Relaxed structures from a DFT study of HCOOH adsorbed on Rh(111) precovered with 1.9 (Cp) per nm²

They can include metastable forms and reference structures, such as a clean host or a free molecule. Learned potentials proposed many of the starting structures, and made any amorphous part.

A slab (C15H15Rh100), relaxed in rev-vdW-DF2 with the first 50 atoms held:
130
Lattice="13.4753 0 0 -6.7377 11.67 0 0 0 25" pbc="T T F"
Rh 0 1.556 6
Rh 2.695 1.556 6
Rh 5.39 1.556 6
Rh 8.085 1.556 6
Rh 10.78 1.556 6
Rh -1.347 3.89 6
Rh 1.348 3.89 6
Rh 4.043 3.89 6
Rh 6.738 3.89 6
Rh 9.433 3.89 6
Rh -2.695 6.224 6
Rh 0 6.224 6
Rh 2.695 6.224 6
Rh 5.39 6.224 6
Rh 8.085 6.224 6
Rh -4.043 8.558 6
Rh -1.347 8.558 6
Rh 1.348 8.558 6
Rh 4.043 8.558 6
Rh 6.738 8.558 6
Rh -5.39 10.892 6
Rh -2.695 10.892 6
Rh 0 10.892 6
Rh 2.695 10.892 6
Rh 5.39 10.892 6
Rh 1.348 0.778 8.2
Rh 4.043 0.778 8.2
Rh 6.738 0.778 8.2
Rh 9.433 0.778 8.2
Rh 12.128 0.778 8.2
Rh 0 3.112 8.2
Rh 2.695 3.112 8.2
Rh 5.39 3.112 8.2
Rh 8.085 3.112 8.2
Rh 10.78 3.112 8.2
Rh -1.347 5.446 8.2
Rh 1.348 5.446 8.2
Rh 4.043 5.446 8.2
Rh 6.738 5.446 8.2
Rh 9.433 5.446 8.2
Rh -2.695 7.78 8.2
Rh 0 7.78 8.2
Rh 2.695 7.78 8.2
Rh 5.39 7.78 8.2
Rh 8.085 7.78 8.2
Rh -4.043 10.114 8.2
Rh -1.347 10.114 8.2
Rh 1.348 10.114 8.2
Rh 4.043 10.114 8.2
Rh 6.738 10.114 8.2
Rh 10.78 0.005 10.347
Rh 1.344 7.001 10.348
Rh 6.742 7.001 10.349
Rh 0.003 0.014 10.377
Rh 2.699 0.01 10.367
Rh 5.386 0.009 10.366
Rh 8.08 0.014 10.375
Rh -1.339 2.332 10.37
Rh 1.348 2.335 10.374
Rh 4.043 2.33 10.383
Rh 6.738 2.333 10.373
Rh 9.425 2.334 10.373
Rh 0.013 4.664 10.371
Rh 2.69 4.655 10.382
Rh 5.396 4.653 10.377
Rh 8.073 4.665 10.373
Rh 10.779 4.668 10.372
Rh -4.037 7.006 10.375
Rh -1.355 7.007 10.376
Rh 4.043 6.996 10.353
Rh -5.372 9.337 10.381
Rh -2.693 9.333 10.379
Rh -0.017 9.339 10.383
Rh 2.69 9.34 10.352
Rh 5.398 9.342 10.353
Rh 10.78 1.532 12.51
Rh -1.371 3.906 12.501
Rh 4.044 3.93 12.503
Rh 9.454 3.907 12.504
Rh 0.03 6.233 12.508
Rh 8.053 6.234 12.515
Rh 2.7 6.254 12.523
Rh 5.387 6.252 12.522
Rh 1.367 8.563 12.52
Rh 4.042 8.562 12.529
Rh 6.716 8.56 12.521
Rh -5.41 10.873 12.503
Rh -2.697 10.918 12.516
Rh 0.018 10.875 12.505
Rh 2.712 10.883 12.519
Rh 5.37 10.88 12.521
Rh 2.693 1.546 12.598
Rh 5.391 1.546 12.602
Rh -2.696 6.215 12.595
Rh -0.023 1.543 12.694
Rh 8.106 1.546 12.69
Rh 1.352 3.913 12.699
Rh 6.735 3.913 12.7
Rh -4.068 8.567 12.703
Rh -1.321 8.57 12.7
C 2.181 1.826 14.635
C 5.908 1.824 14.637
C -2.697 6.799 14.634
C 0.815 1.26 14.693
C 7.274 1.26 14.694
C -0.14 2.333 14.722
C 8.227 2.335 14.72
C 2.011 3.296 14.694
C 6.074 3.294 14.697
C 0.607 3.608 14.723
C 7.478 3.608 14.723
C -3.876 7.688 14.699
C -1.516 7.686 14.696
C -3.434 9.055 14.726
C -1.956 9.054 14.725
H 0.612 0.255 15.069
H 7.479 0.255 15.069
H -1.152 2.249 15.121
H 9.24 2.251 15.117
H 2.786 3.961 15.079
H 5.298 3.958 15.082
H 0.189 4.528 15.132
H 7.895 4.529 15.134
H -0.546 7.35 15.067
H 8.63 7.353 15.073
H -4.016 9.88 15.14
H -1.372 9.877 15.139
H 2.981 1.348 15.21
H 5.108 1.343 15.21
H -2.697 5.849 15.181

A slab (C15H15Rh100), relaxed in rev-vdW-DF2 with the first 50 atoms held:
130
Lattice="13.4753 0 0 -6.7377 11.67 0 0 0 25" pbc="T T F"
Rh 0 1.556 6
Rh 2.695 1.556 6
Rh 5.39 1.556 6
Rh 8.085 1.556 6
Rh 10.78 1.556 6
Rh -1.347 3.89 6
Rh 1.348 3.89 6
Rh 4.043 3.89 6
Rh 6.738 3.89 6
Rh 9.433 3.89 6
Rh -2.695 6.224 6
Rh 0 6.224 6
Rh 2.695 6.224 6
Rh 5.39 6.224 6
Rh 8.085 6.224 6
Rh -4.043 8.558 6
Rh -1.347 8.558 6
Rh 1.348 8.558 6
Rh 4.043 8.558 6
Rh 6.738 8.558 6
Rh -5.39 10.892 6
Rh -2.695 10.892 6
Rh 0 10.892 6
Rh 2.695 10.892 6
Rh 5.39 10.892 6
Rh 1.348 0.778 8.2
Rh 4.043 0.778 8.2
Rh 6.738 0.778 8.2
Rh 9.433 0.778 8.2
Rh 12.128 0.778 8.2
Rh 0 3.112 8.2
Rh 2.695 3.112 8.2
Rh 5.39 3.112 8.2
Rh 8.085 3.112 8.2
Rh 10.78 3.112 8.2
Rh -1.347 5.446 8.2
Rh 1.348 5.446 8.2
Rh 4.043 5.446 8.2
Rh 6.738 5.446 8.2
Rh 9.433 5.446 8.2
Rh -2.695 7.78 8.2
Rh 0 7.78 8.2
Rh 2.695 7.78 8.2
Rh 5.39 7.78 8.2
Rh 8.085 7.78 8.2
Rh -4.043 10.114 8.2
Rh -1.347 10.114 8.2
Rh 1.348 10.114 8.2
Rh 4.043 10.114 8.2
Rh 6.738 10.114 8.2
Rh 5.381 0.002 10.38
Rh 10.778 -0.001 10.373
Rh 1.344 2.327 10.355
Rh 4.045 2.347 10.369
Rh 6.742 2.34 10.38
Rh 9.443 2.325 10.367
Rh 12.113 2.324 10.375
Rh -2.698 4.674 10.354
Rh 0.001 4.667 10.355
Rh 2.712 4.66 10.373
Rh 5.394 4.666 10.373
Rh 8.075 4.659 10.379
Rh -1.348 7.018 10.374
Rh 1.355 7.002 10.356
Rh 4.053 7.004 10.367
Rh 6.733 6.999 10.366
Rh 9.426 7.008 10.369
Rh -5.384 9.332 10.365
Rh -2.695 9.337 10.373
Rh -0.012 9.333 10.368
Rh 2.692 9.349 10.379
Rh 5.391 9.342 10.367
Rh -4.027 11.665 10.376
Rh 1.352 11.66 10.376
Rh 6.736 11.662 10.371
Rh 5.386 1.546 12.505
Rh 0.022 1.579 12.512
Rh 2.678 1.566 12.518
Rh 8.077 1.565 12.501
Rh -1.343 3.905 12.526
Rh 1.335 3.887 12.523
Rh 9.451 3.9 12.514
Rh -2.69 6.194 12.513
Rh 0.008 6.214 12.522
Rh 2.667 6.231 12.509
Rh 8.105 6.235 12.514
Rh 1.343 8.537 12.515
Rh 4.039 8.533 12.512
Rh 6.738 8.56 12.521
Rh -5.408 10.905 12.511
Rh 0.011 10.895 12.502
Rh 5.389 6.244 12.607
Rh -4.06 8.547 12.606
Rh 5.405 10.886 12.6
Rh 10.79 1.573 12.699
Rh 4.024 3.889 12.702
Rh 6.757 3.893 12.696
Rh -1.341 8.541 12.696
Rh -2.704 10.91 12.701
Rh 2.686 10.874 12.7
C 5.386 5.666 14.641
C -3.558 8.834 14.641
C 4.911 11.175 14.637
C 11.457 0.971 14.699
C 10.049 1.26 14.732
C 4.671 3.402 14.732
C 6.149 3.417 14.728
C 4.215 4.765 14.703
C 6.576 4.79 14.697
C -2.195 8.263 14.7
C -1.237 9.334 14.729
C -3.387 10.302 14.699
C -1.982 10.61 14.729
C 3.556 10.586 14.696
C 2.583 11.645 14.73
H 12.228 1.646 15.074
H 9.618 2.178 15.133
H 4.094 2.568 15.135
H 6.741 2.595 15.134
H 3.244 5.093 15.08
H 7.542 5.14 15.066
H -1.998 7.256 15.073
H -0.226 9.245 15.13
H 3.376 9.575 15.066
H -4.169 10.966 15.071
H -1.56 11.531 15.136
H 1.576 11.545 15.138
H 5.377 6.613 15.192
H -4.376 8.356 15.191
H 5.735 10.709 15.189

A slab (C15H15Rh100), relaxed in rev-vdW-DF2 with the first 50 atoms held:
130
Lattice="13.4753 0 0 -6.7377 11.67 0 0 0 25" pbc="T T F"
Rh 0 1.556 6
Rh 2.695 1.556 6
Rh 5.39 1.556 6
Rh 8.085 1.556 6
Rh 10.78 1.556 6
Rh -1.347 3.89 6
Rh 1.348 3.89 6
Rh 4.043 3.89 6
Rh 6.738 3.89 6
Rh 9.433 3.89 6
Rh -2.695 6.224 6
Rh 0 6.224 6
Rh 2.695 6.224 6
Rh 5.39 6.224 6
Rh 8.085 6.224 6
Rh -4.043 8.558 6
Rh -1.347 8.558 6
Rh 1.348 8.558 6
Rh 4.043 8.558 6
Rh 6.738 8.558 6
Rh -5.39 10.892 6
Rh -2.695 10.892 6
Rh 0 10.892 6
Rh 2.695 10.892 6
Rh 5.39 10.892 6
Rh 1.348 0.778 8.2
Rh 4.043 0.778 8.2
Rh 6.738 0.778 8.2
Rh 9.433 0.778 8.2
Rh 12.128 0.778 8.2
Rh 0 3.112 8.2
Rh 2.695 3.112 8.2
Rh 5.39 3.112 8.2
Rh 8.085 3.112 8.2
Rh 10.78 3.112 8.2
Rh -1.347 5.446 8.2
Rh 1.348 5.446 8.2
Rh 4.043 5.446 8.2
Rh 6.738 5.446 8.2
Rh 9.433 5.446 8.2
Rh -2.695 7.78 8.2
Rh 0 7.78 8.2
Rh 2.695 7.78 8.2
Rh 5.39 7.78 8.2
Rh 8.085 7.78 8.2
Rh -4.043 10.114 8.2
Rh -1.347 10.114 8.2
Rh 1.348 10.114 8.2
Rh 4.043 10.114 8.2
Rh 6.738 10.114 8.2
Rh 10.78 0.003 10.348
Rh 1.345 7 10.348
Rh 6.741 7 10.348
Rh 0.01 0.012 10.382
Rh 2.704 0.004 10.384
Rh 5.382 0.005 10.384
Rh 8.073 0.011 10.379
Rh -1.335 2.325 10.368
Rh 1.351 2.332 10.378
Rh 4.043 2.324 10.383
Rh 6.734 2.329 10.377
Rh 9.42 2.327 10.371
Rh -2.696 4.668 10.367
Rh 0.014 4.661 10.368
Rh 2.69 4.653 10.382
Rh 5.396 4.651 10.377
Rh 8.072 4.662 10.37
Rh -4.044 7.016 10.37
Rh -1.348 7.016 10.371
Rh 4.043 6.994 10.354
Rh -5.372 9.34 10.377
Rh -2.693 9.341 10.377
Rh -0.016 9.341 10.38
Rh 2.691 9.338 10.352
Rh 5.397 9.34 10.354
Rh 10.78 1.533 12.51
Rh -1.372 3.904 12.504
Rh 4.044 3.929 12.502
Rh 9.457 3.906 12.505
Rh -2.697 6.195 12.505
Rh 0.02 6.236 12.51
Rh 5.389 6.248 12.521
Rh 8.064 6.236 12.516
Rh 2.698 6.25 12.522
Rh 1.368 8.549 12.52
Rh 6.716 8.547 12.521
Rh 4.042 8.558 12.529
Rh -5.423 10.871 12.502
Rh 0.031 10.874 12.503
Rh 2.713 10.878 12.52
Rh 5.369 10.876 12.522
Rh 2.693 1.557 12.597
Rh 5.391 1.558 12.604
Rh -2.697 10.89 12.604
Rh -0.023 1.542 12.696
Rh 8.106 1.544 12.693
Rh 1.348 3.917 12.696
Rh 6.74 3.917 12.697
Rh -4.065 8.543 12.696
Rh -1.327 8.545 12.693
C 2.182 1.852 14.635
C 5.908 1.853 14.639
C -2.694 10.293 14.639
C 0.82 1.275 14.693
C 7.269 1.275 14.695
C -0.143 2.342 14.72
C 8.233 2.341 14.718
C 2.002 3.319 14.693
C 6.09 3.321 14.697
C 0.596 3.621 14.721
C 7.496 3.621 14.72
C -3.433 8.036 14.719
C -1.956 8.035 14.718
C -3.875 9.403 14.697
C -1.513 9.403 14.695
H 0.623 0.273 15.078
H 7.466 0.272 15.078
H 9.244 2.248 15.118
H -1.152 2.251 15.123
H 2.772 3.991 15.077
H 5.321 3.993 15.082
H 0.171 4.541 15.123
H 7.923 4.54 15.122
H -4.017 7.206 15.121
H -1.372 7.205 15.117
H -4.841 9.734 15.081
H -0.547 9.733 15.079
H 2.982 1.389 15.222
H 5.107 1.391 15.224
H -2.693 11.218 15.225

A slab (C15H15Rh100), relaxed in rev-vdW-DF2 with the first 50 atoms held:
130
Lattice="13.4753 0 0 -6.7377 11.67 0 0 0 25" pbc="T T F"
Rh 0 1.556 6
Rh 2.695 1.556 6
Rh 5.39 1.556 6
Rh 8.085 1.556 6
Rh 10.78 1.556 6
Rh -1.347 3.89 6
Rh 1.348 3.89 6
Rh 4.043 3.89 6
Rh 6.738 3.89 6
Rh 9.433 3.89 6
Rh -2.695 6.224 6
Rh 0 6.224 6
Rh 2.695 6.224 6
Rh 5.39 6.224 6
Rh 8.085 6.224 6
Rh -4.043 8.558 6
Rh -1.347 8.558 6
Rh 1.348 8.558 6
Rh 4.043 8.558 6
Rh 6.738 8.558 6
Rh -5.39 10.892 6
Rh -2.695 10.892 6
Rh 0 10.892 6
Rh 2.695 10.892 6
Rh 5.39 10.892 6
Rh 1.348 0.778 8.2
Rh 4.043 0.778 8.2
Rh 6.738 0.778 8.2
Rh 9.433 0.778 8.2
Rh 12.128 0.778 8.2
Rh 0 3.112 8.2
Rh 2.695 3.112 8.2
Rh 5.39 3.112 8.2
Rh 8.085 3.112 8.2
Rh 10.78 3.112 8.2
Rh -1.347 5.446 8.2
Rh 1.348 5.446 8.2
Rh 4.043 5.446 8.2
Rh 6.738 5.446 8.2
Rh 9.433 5.446 8.2
Rh -2.695 7.78 8.2
Rh 0 7.78 8.2
Rh 2.695 7.78 8.2
Rh 5.39 7.78 8.2
Rh 8.085 7.78 8.2
Rh -4.043 10.114 8.2
Rh -1.347 10.114 8.2
Rh 1.348 10.114 8.2
Rh 4.043 10.114 8.2
Rh 6.738 10.114 8.2
Rh 2.691 0.012 10.368
Rh 13.468 0.008 10.381
Rh -1.336 2.323 10.376
Rh 1.347 2.333 10.372
Rh 4.029 2.327 10.375
Rh 6.739 2.333 10.356
Rh 9.438 2.341 10.356
Rh -2.686 4.679 10.382
Rh 0.007 4.664 10.364
Rh 2.688 4.671 10.369
Rh 5.384 4.668 10.355
Rh 8.089 4.679 10.364
Rh -4.04 7.002 10.373
Rh -1.358 6.995 10.375
Rh 1.347 7.006 10.365
Rh 4.045 7.016 10.38
Rh 6.746 7.002 10.36
Rh -5.378 9.338 10.379
Rh -2.708 9.331 10.378
Rh 0.002 9.325 10.368
Rh 2.698 9.334 10.372
Rh 5.385 9.33 10.38
Rh -1.346 11.662 10.357
Rh 1.363 11.66 10.372
Rh 4.033 11.662 10.37
Rh 5.405 1.555 12.521
Rh 8.082 1.572 12.523
Rh 10.766 1.563 12.519
Rh -1.36 3.894 12.51
Rh 4.075 3.903 12.512
Rh 6.734 3.884 12.526
Rh 9.426 3.859 12.513
Rh 0.008 6.219 12.516
Rh 2.697 6.202 12.514
Rh 5.399 6.212 12.52
Rh -1.329 8.573 12.507
Rh 6.725 8.56 12.506
Rh -5.389 10.879 12.506
Rh -2.681 10.907 12.515
Rh -0.023 10.912 12.509
Rh 5.395 10.903 12.507
Rh 1.351 3.91 12.605
Rh 8.069 6.211 12.601
Rh 1.329 8.549 12.602
Rh -0.015 1.555 12.706
Rh 2.716 1.56 12.695
Rh -2.688 6.208 12.697
Rh 4.05 8.545 12.702
Rh -4.045 8.574 12.703
Rh 2.682 10.91 12.699
C 1.357 3.339 14.641
C 8.557 6.497 14.641
C 1.819 8.833 14.639
C 0.619 1.083 14.734
C 2.097 1.084 14.732
C 0.177 2.451 14.703
C 2.538 2.452 14.7
C 9.913 5.913 14.699
C -2.593 6.974 14.731
C 8.743 7.962 14.702
C -3.325 8.258 14.732
C 3.181 8.259 14.7
C 4.14 9.329 14.734
C 1.993 10.3 14.7
C 3.396 10.606 14.734
H 0.039 0.254 15.144
H 2.683 0.257 15.134
H -0.79 2.792 15.078
H 3.508 2.791 15.067
H 10.095 4.902 15.065
H -1.584 6.878 15.135
H 3.374 7.251 15.073
H 7.968 8.633 15.077
H -2.891 9.173 15.138
H 5.148 9.24 15.143
H 1.211 10.967 15.067
H 3.815 11.529 15.139
H 1.358 4.289 15.188
H 7.732 6.023 15.183
H 1 8.357 15.189

A slab (C16H17O2Rh100), relaxed in rev-vdW-DF2 with the first 50 atoms held:
135
Lattice="13.4753 0 0 -6.7377 11.67 0 0 0 25" pbc="T T F"
Rh 0 1.556 6
Rh 2.695 1.556 6
Rh 5.39 1.556 6
Rh 8.085 1.556 6
Rh 10.78 1.556 6
Rh -1.347 3.89 6
Rh 1.348 3.89 6
Rh 4.043 3.89 6
Rh 6.738 3.89 6
Rh 9.433 3.89 6
Rh -2.695 6.224 6
Rh 0 6.224 6
Rh 2.695 6.224 6
Rh 5.39 6.224 6
Rh 8.085 6.224 6
Rh -4.043 8.558 6
Rh -1.347 8.558 6
Rh 1.348 8.558 6
Rh 4.043 8.558 6
Rh 6.738 8.558 6
Rh -5.39 10.892 6
Rh -2.695 10.892 6
Rh 0 10.892 6
Rh 2.695 10.892 6
Rh 5.39 10.892 6
Rh 1.348 0.778 8.2
Rh 4.043 0.778 8.2
Rh 6.738 0.778 8.2
Rh 9.433 0.778 8.2
Rh 12.128 0.778 8.2
Rh 0 3.112 8.2
Rh 2.695 3.112 8.2
Rh 5.39 3.112 8.2
Rh 8.085 3.112 8.2
Rh 10.78 3.112 8.2
Rh -1.347 5.446 8.2
Rh 1.348 5.446 8.2
Rh 4.043 5.446 8.2
Rh 6.738 5.446 8.2
Rh 9.433 5.446 8.2
Rh -2.695 7.78 8.2
Rh 0 7.78 8.2
Rh 2.695 7.78 8.2
Rh 5.39 7.78 8.2
Rh 8.085 7.78 8.2
Rh -4.043 10.114 8.2
Rh -1.347 10.114 8.2
Rh 1.348 10.114 8.2
Rh 4.043 10.114 8.2
Rh 6.738 10.114 8.2
Rh 1.34 2.333 10.348
Rh 5.387 0.002 10.378
Rh 10.778 0.001 10.372
Rh 6.744 2.342 10.378
Rh 9.446 2.331 10.37
Rh 12.111 2.338 10.38
Rh 4.047 2.35 10.367
Rh -2.697 4.682 10.373
Rh -0.001 4.68 10.374
Rh 2.707 4.663 10.368
Rh 5.393 4.667 10.372
Rh 8.076 4.657 10.376
Rh -4.036 6.99 10.376
Rh -1.345 7 10.369
Rh 1.344 6.992 10.38
Rh 4.049 7.003 10.366
Rh 6.732 6.997 10.367
Rh -5.385 9.325 10.351
Rh -2.688 9.338 10.387
Rh -0.006 9.328 10.36
Rh 2.687 9.345 10.381
Rh 5.387 9.342 10.362
Rh -4.034 11.666 10.376
Rh 1.359 11.662 10.373
Rh 6.727 11.667 10.36
Rh 5.389 1.536 12.501
Rh 0.022 1.572 12.51
Rh 2.672 1.566 12.511
Rh 8.074 1.56 12.502
Rh -1.348 3.875 12.509
Rh 1.351 3.873 12.511
Rh 9.43 3.891 12.512
Rh 2.683 6.226 12.505
Rh 8.097 6.234 12.51
Rh 4.047 8.534 12.51
Rh -4.081 8.569 12.509
Rh 1.36 8.564 12.511
Rh 6.738 8.567 12.521
Rh -5.403 10.884 12.513
Rh -0.003 10.887 12.511
Rh 5.393 6.245 12.61
Rh -1.337 8.564 12.585
Rh -2.707 10.904 12.634
Rh 5.406 10.885 12.595
Rh 10.788 1.569 12.703
Rh 4.026 3.883 12.7
Rh 6.751 3.888 12.702
Rh -2.711 6.223 12.7
Rh 0.014 6.215 12.696
Rh 2.684 10.878 12.704
H 2.038 0.321 14.448
C 5.397 5.666 14.643
C -1.303 8.006 14.631
C 4.922 11.168 14.637
C 11.475 0.964 14.7
C 10.068 1.26 14.737
C 4.642 3.415 14.732
C 6.121 3.404 14.732
C 4.211 4.786 14.702
C 6.572 4.769 14.702
C -0.622 5.734 14.731
C -2.099 5.771 14.733
C -0.147 7.09 14.698
C -2.505 7.15 14.695
C 3.564 10.586 14.699
C 2.596 11.648 14.737
O -2.582 10.899 14.849
H 12.255 1.632 15.071
H 9.639 2.178 15.143
H 4.05 2.593 15.138
H 6.695 2.568 15.134
H -0.058 4.888 15.128
H -2.7 4.958 15.147
H 3.245 5.131 15.073
H 7.54 5.105 15.078
H 0.829 7.408 15.069
H -3.466 7.519 15.058
H 3.38 9.575 15.068
H 1.586 11.552 15.14
H 5.404 6.614 15.194
H -1.282 8.969 15.152
H 5.747 10.697 15.182
O 2.209 0.244 15.47
C -3.383 11.318 15.688
H -3.164 11.212 16.766

A slab (C16H17O2Rh100), relaxed in rev-vdW-DF2 with the first 50 atoms held:
135
Lattice="13.4753 0 0 -6.7377 11.67 0 0 0 25" pbc="T T F"
Rh 0 1.556 6
Rh 2.695 1.556 6
Rh 5.39 1.556 6
Rh 8.085 1.556 6
Rh 10.78 1.556 6
Rh -1.347 3.89 6
Rh 1.348 3.89 6
Rh 4.043 3.89 6
Rh 6.738 3.89 6
Rh 9.433 3.89 6
Rh -2.695 6.224 6
Rh 0 6.224 6
Rh 2.695 6.224 6
Rh 5.39 6.224 6
Rh 8.085 6.224 6
Rh -4.043 8.558 6
Rh -1.347 8.558 6
Rh 1.348 8.558 6
Rh 4.043 8.558 6
Rh 6.738 8.558 6
Rh -5.39 10.892 6
Rh -2.695 10.892 6
Rh 0 10.892 6
Rh 2.695 10.892 6
Rh 5.39 10.892 6
Rh 1.348 0.778 8.2
Rh 4.043 0.778 8.2
Rh 6.738 0.778 8.2
Rh 9.433 0.778 8.2
Rh 12.128 0.778 8.2
Rh 0 3.112 8.2
Rh 2.695 3.112 8.2
Rh 5.39 3.112 8.2
Rh 8.085 3.112 8.2
Rh 10.78 3.112 8.2
Rh -1.347 5.446 8.2
Rh 1.348 5.446 8.2
Rh 4.043 5.446 8.2
Rh 6.738 5.446 8.2
Rh 9.433 5.446 8.2
Rh -2.695 7.78 8.2
Rh 0 7.78 8.2
Rh 2.695 7.78 8.2
Rh 5.39 7.78 8.2
Rh 8.085 7.78 8.2
Rh -4.043 10.114 8.2
Rh -1.347 10.114 8.2
Rh 1.348 10.114 8.2
Rh 4.043 10.114 8.2
Rh 6.738 10.114 8.2
Rh -0.003 0.008 10.348
Rh 1.348 2.348 10.372
Rh 4.055 2.334 10.351
Rh 6.746 2.334 10.365
Rh 9.428 2.331 10.364
Rh 12.122 2.341 10.368
Rh -2.689 4.663 10.363
Rh 0.001 4.669 10.373
Rh 2.682 4.663 10.368
Rh 5.387 4.681 10.38
Rh 8.085 4.674 10.365
Rh -1.332 7 10.374
Rh 1.339 7.003 10.38
Rh 4.047 6.992 10.376
Rh 6.736 7.001 10.372
Rh 9.432 6.994 10.368
Rh -2.698 9.336 10.371
Rh 2.699 9.342 10.378
Rh 5.401 9.327 10.366
Rh 8.074 9.324 10.366
Rh 0.001 9.352 10.369
Rh -4.034 11.664 10.375
Rh -1.345 11.657 10.395
Rh 1.35 11.668 10.369
Rh 4.032 11.661 10.378
Rh 0 1.528 12.51
Rh 2.699 1.563 12.517
Rh 5.364 1.577 12.51
Rh 10.802 1.568 12.512
Rh 4.037 3.872 12.517
Rh 6.735 3.865 12.51
Rh 9.435 3.894 12.519
Rh -2.712 6.235 12.509
Rh 2.707 6.226 12.502
Rh 1.345 8.546 12.505
Rh -4.03 8.567 12.501
Rh -1.355 8.557 12.51
Rh 4.035 8.565 12.5
Rh -5.411 10.901 12.511
Rh 5.406 10.902 12.512
Rh 8.099 1.581 12.597
Rh -1.366 3.882 12.605
Rh 8.099 6.214 12.599
Rh -2.716 10.888 12.632
Rh 1.352 3.872 12.7
Rh -0.006 6.241 12.705
Rh 5.38 6.208 12.704
Rh 6.747 8.573 12.699
Rh 0 10.898 12.678
Rh 2.716 10.889 12.698
H 2.061 0.289 14.445
C 8.16 1.021 14.634
C -0.874 4.177 14.642
C 7.605 6.497 14.636
C 9.305 0.088 14.7
C 6.949 0.183 14.681
C 0.48 3.588 14.704
C 1.453 4.646 14.735
C -0.685 5.642 14.702
C 0.724 5.932 14.733
C 6.242 5.926 14.699
C 5.284 6.999 14.734
C 7.432 7.965 14.696
C 6.029 8.275 14.735
C 2.068 10.409 14.73
C 0.591 10.467 14.724
O -2.669 10.695 14.854
H 5.989 0.565 15.027
H 10.284 0.389 15.077
H 0.662 2.58 15.08
H 2.462 4.543 15.137
H 6.049 4.919 15.073
H -1.458 6.316 15.075
H 1.158 6.848 15.138
H 4.274 6.914 15.14
H 8.216 8.629 15.066
H 5.612 9.199 15.138
H 2.618 9.556 15.132
H -0.036 9.672 15.129
H 8.193 1.973 15.177
H -1.701 3.709 15.19
H 8.424 6.02 15.187
O 2.191 0.162 15.469
C -3.459 11.137 15.692
H -3.287 10.958 16.769

A slab (C16H17O2Rh100), relaxed in rev-vdW-DF2 with the first 50 atoms held:
135
Lattice="13.4753 0 0 -6.7377 11.67 0 0 0 25" pbc="T T F"
Rh 0 1.556 6
Rh 2.695 1.556 6
Rh 5.39 1.556 6
Rh 8.085 1.556 6
Rh 10.78 1.556 6
Rh -1.347 3.89 6
Rh 1.348 3.89 6
Rh 4.043 3.89 6
Rh 6.738 3.89 6
Rh 9.433 3.89 6
Rh -2.695 6.224 6
Rh 0 6.224 6
Rh 2.695 6.224 6
Rh 5.39 6.224 6
Rh 8.085 6.224 6
Rh -4.043 8.558 6
Rh -1.347 8.558 6
Rh 1.348 8.558 6
Rh 4.043 8.558 6
Rh 6.738 8.558 6
Rh -5.39 10.892 6
Rh -2.695 10.892 6
Rh 0 10.892 6
Rh 2.695 10.892 6
Rh 5.39 10.892 6
Rh 1.348 0.778 8.2
Rh 4.043 0.778 8.2
Rh 6.738 0.778 8.2
Rh 9.433 0.778 8.2
Rh 12.128 0.778 8.2
Rh 0 3.112 8.2
Rh 2.695 3.112 8.2
Rh 5.39 3.112 8.2
Rh 8.085 3.112 8.2
Rh 10.78 3.112 8.2
Rh -1.347 5.446 8.2
Rh 1.348 5.446 8.2
Rh 4.043 5.446 8.2
Rh 6.738 5.446 8.2
Rh 9.433 5.446 8.2
Rh -2.695 7.78 8.2
Rh 0 7.78 8.2
Rh 2.695 7.78 8.2
Rh 5.39 7.78 8.2
Rh 8.085 7.78 8.2
Rh -4.043 10.114 8.2
Rh -1.347 10.114 8.2
Rh 1.348 10.114 8.2
Rh 4.043 10.114 8.2
Rh 6.738 10.114 8.2
Rh -0.003 0.006 10.377
Rh 5.388 0.002 10.37
Rh -1.337 2.34 10.377
Rh 1.357 2.343 10.378
Rh 4.054 2.33 10.372
Rh 6.729 2.34 10.376
Rh 9.446 2.322 10.389
Rh -2.684 4.667 10.358
Rh 0.004 4.666 10.37
Rh 2.683 4.66 10.375
Rh 5.387 4.68 10.368
Rh 8.089 4.679 10.373
Rh -1.336 7.005 10.373
Rh 1.337 6.997 10.373
Rh 4.048 6.992 10.381
Rh 6.737 7.003 10.373
Rh 9.428 6.994 10.381
Rh -2.704 9.347 10.38
Rh -0.004 9.344 10.358
Rh 2.701 9.332 10.361
Rh 5.396 9.331 10.375
Rh 8.076 9.329 10.357
Rh -4.03 11.665 10.371
Rh 1.343 11.667 10.363
Rh 4.049 11.668 10.366
Rh 2.677 1.559 12.505
Rh 8.097 1.579 12.504
Rh 4.039 3.89 12.508
Rh 6.732 3.882 12.503
Rh 9.436 3.899 12.51
Rh -2.711 6.233 12.506
Rh 2.702 6.234 12.505
Rh -1.347 8.548 12.505
Rh -4.032 8.57 12.512
Rh 1.334 8.57 12.516
Rh 4.011 8.554 12.53
Rh -5.364 10.862 12.513
Rh 2.655 10.888 12.541
Rh 0.005 1.52 12.585
Rh 10.736 1.593 12.586
Rh -1.354 3.909 12.589
Rh 6.744 8.569 12.6
Rh 0.01 10.889 12.586
Rh 5.419 10.912 12.645
Rh 5.394 1.574 12.7
Rh 1.353 3.882 12.693
Rh -0.005 6.248 12.696
Rh 5.373 6.219 12.696
Rh 8.099 6.226 12.702
Rh -2.701 10.885 12.721
H 4.039 10.101 13.544
C 12.401 0.537 14.245
O 11.388 1.231 14.59
C -0.875 4.185 14.639
C 6.714 7.991 14.645
C -0.435 11.177 14.632
C 6.126 0.973 14.692
C 4.721 1.276 14.742
C 0.485 3.612 14.706
C 1.443 4.684 14.729
C -0.704 5.649 14.699
C 6.004 5.726 14.728
C 7.481 5.743 14.733
C 0.699 5.961 14.729
C 5.544 7.088 14.699
C 7.904 7.117 14.706
C -1.794 10.6 14.708
C -2.756 11.667 14.753
H -6.273 11.318 14.857
H 6.913 1.638 15.053
H 0.674 2.614 15.103
H 2.452 4.601 15.137
H 5.433 4.888 15.131
H 8.075 4.92 15.134
H -1.488 6.316 15.063
H 1.122 6.884 15.13
H 4.575 7.42 15.076
H 8.868 7.468 15.078
H -1.978 9.592 15.084
H 4.298 2.193 15.156
H -1.702 3.691 15.159
H 6.691 8.93 15.209
H 0.395 10.705 15.169
H -3.755 11.58 15.182
O 13.211 0.157 15.285
